Relaxed surfaces of PtCuZn2 (I4/mmm)

Miller indices refer to the conventional cell with roughly a = 3.8 Å, c = 7.3 Å. A slab's termination, or an adsorbate's site, needn't be the most stable one. Unless it was free, the lattice is the bulk crystal's, which may come from another functional.

A (112) slab (4 Cu, 4 Pt and 8 Zn atoms), relaxed in RPBE:
16
Lattice="4.646 0 0 0 5.538 0 0 0 20.8904" pbc="T T F"
Zn 2.409 1.362 6.984
Zn 2.409 4.176 6.984
Pt 0.098 0 7.229
Cu 0.1 2.769 7.168
Cu 2.992 0 9.326
Pt 3.025 2.769 9.324
Zn 0.712 1.395 9.363
Zn 0.712 4.143 9.363
Zn 3.63 1.374 11.528
Zn 3.63 4.164 11.528
Pt 1.316 0 11.566
Cu 1.349 2.769 11.564
Cu 4.241 0 13.723
Pt 4.244 2.769 13.661
Zn 1.932 1.407 13.906
Zn 1.932 4.131 13.906

A (112) slab with H added as an adsorbate (8 Cu, 1 H, 8 Pt and 16 Zn atoms), relaxed in RPBE with the first 16 atoms held:
33
Lattice="4.646 5.538 0 -4.646 5.538 0 0 0 20.8904" pbc="T T F"
Zn -2.237 4.176 5.734
Zn 2.409 4.176 5.734
Zn -2.237 6.9 5.734
Zn 2.409 6.9 5.734
Cu 0.1 2.769 5.918
Cu 0.1 8.307 5.918
Pt -4.548 5.538 5.979
Pt 0.098 5.538 5.979
Zn 0.712 1.395 8.113
Pt -1.621 2.769 8.074
Zn 0.712 4.143 8.113
Cu -1.654 5.538 8.076
Cu 2.992 5.538 8.076
Zn 0.712 6.933 8.113
Pt -1.621 8.307 8.074
Zn 0.712 9.681 8.113
Zn -0.995 1.398 10.3
Cu 1.325 2.769 10.296
Zn -0.995 4.14 10.3
Pt -3.312 5.539 10.328
Pt 1.334 5.537 10.328
Zn -1.008 6.909 10.272
Cu 1.369 8.307 10.298
Zn -1.008 9.704 10.272
Pt -0.358 8.307 12.405
Pt -0.297 2.769 12.529
Cu 4.299 5.518 12.487
Cu -0.347 5.558 12.487
Zn -2.673 4.125 12.632
Zn 1.973 6.951 12.632
Zn 2.001 4.139 12.653
Zn -2.645 6.937 12.653
H -0.284 2.769 14.128

A (112) slab with H added as an adsorbate (8 Cu, 1 H, 8 Pt and 16 Zn atoms), relaxed in RPBE with the first 16 atoms held:
33
Lattice="4.646 5.538 0 -4.646 5.538 0 0 0 20.8904" pbc="T T F"
Zn -2.237 4.176 5.734
Zn 2.409 4.176 5.734
Zn -2.237 6.9 5.734
Zn 2.409 6.9 5.734
Cu 0.1 2.769 5.918
Cu 0.1 8.307 5.918
Pt -4.548 5.538 5.979
Pt 0.098 5.538 5.979
Zn 0.712 1.395 8.113
Pt -1.621 2.769 8.074
Zn 0.712 4.143 8.113
Cu -1.654 5.538 8.076
Cu 2.992 5.538 8.076
Zn 0.712 6.933 8.113
Pt -1.621 8.307 8.074
Zn 0.712 9.681 8.113
Zn -0.997 1.372 10.278
Cu 1.341 2.773 10.304
Zn -1.007 4.145 10.301
Pt -3.319 5.546 10.303
Pt 1.339 5.543 10.318
Zn -1.007 6.907 10.273
Cu 1.359 8.312 10.299
Zn -1.003 9.713 10.281
Pt -0.391 8.328 12.412
Pt -0.376 2.699 12.49
Cu -0.379 5.49 12.47
Cu 4.3 5.504 12.534
Zn -2.675 4.125 12.65
Zn 1.937 4.108 12.648
Zn -2.633 6.919 12.615
Zn 1.858 6.942 12.602
H -0.508 1.426 13.61
